Relaxed structures: HfPd6Al

The Al and Hf atoms of HfPd6Al were arranged in different patterns on the sites that they share. All patterns used one cell of 24 atoms with 6 of these sites, and the atoms and the lattice relaxed.

HfPd6Al (Cmmm), P4/mmm order, relaxed in r2SCAN:
{"group": "Cmmm", "cell": {"a": 5.583, "b": 5.585, "c": 7.776}, "sites": [["Al", "2d", 0, 0, 0.5], ["Hf", "2a", 0, 0, 0], ["Pd", "2b", 0, 0.5, 0], ["Pd", "2c", 0, 0.5, 0.5], ["Pd", "8m", 0.25, 0.25, 0.2563]]}

HfPd6Al (Cmmm), P4/mmm order, relaxed in PBEsol:
{"group": "Cmmm", "cell": {"a": 5.547, "b": 5.549, "c": 7.735}, "sites": [["Al", "2d", 0, 0, 0.5], ["Hf", "2a", 0, 0, 0], ["Pd", "2b", 0, 0.5, 0], ["Pd", "2c", 0, 0.5, 0.5], ["Pd", "8m", 0.25, 0.25, 0.256]]}

HfPd6Al (Cmmm), Cmmm order, relaxed in PBEsol:
{"group": "Cmmm", "cell": {"a": 5.539, "b": 16.643, "c": 7.758}, "sites": [["Al", "2b", 0, 0.5, 0], ["Al", "4j", 0, 0.1607, 0.5], ["Hf", "2c", 0, 0.5, 0.5], ["Hf", "4i", 0, 0.1702, 0], ["Pd", "2a", 0, 0, 0], ["Pd", "2d", 0, 0, 0.5], ["Pd", "4i", 0, 0.3336, 0], ["Pd", "4j", 0, 0.3349, 0.5], ["Pd", "8m", 0.25, 0.25, 0.2586], ["Pd", "16r", 0.2499, 0.0832, 0.2486]]}

HfPd6Al (Amm2), relaxed in PBEsol:
{"group": "Amm2", "cell": {"a": 7.785, "b": 5.537, "c": 16.594}, "sites": [["Al", "2a", 0, 0, 0.004], ["Al", "2b", 0.5, 0, 0.6651], ["Al", "2b", 0.5, 0, 0.9978], ["Hf", "2a", 0, 0, 0.3322], ["Hf", "2a", 0, 0, 0.6656], ["Hf", "2b", 0.5, 0, 0.3357], ["Pd", "2a", 0, 0, 0.1651], ["Pd", "2a", 0, 0, 0.5004], ["Pd", "2a", 0, 0, 0.8338], ["Pd", "2b", 0.5, 0, 0.1649], ["Pd", "2b", 0.5, 0, 0.5012], ["Pd", "2b", 0.5, 0, 0.8346], ["Pd", "8f", 0.249, 0.2475, 0.9181], ["Pd", "8f", 0.2527, 0.2491, 0.0827], ["Pd", "8f", 0.2539, 0.2483, 0.7492]]}
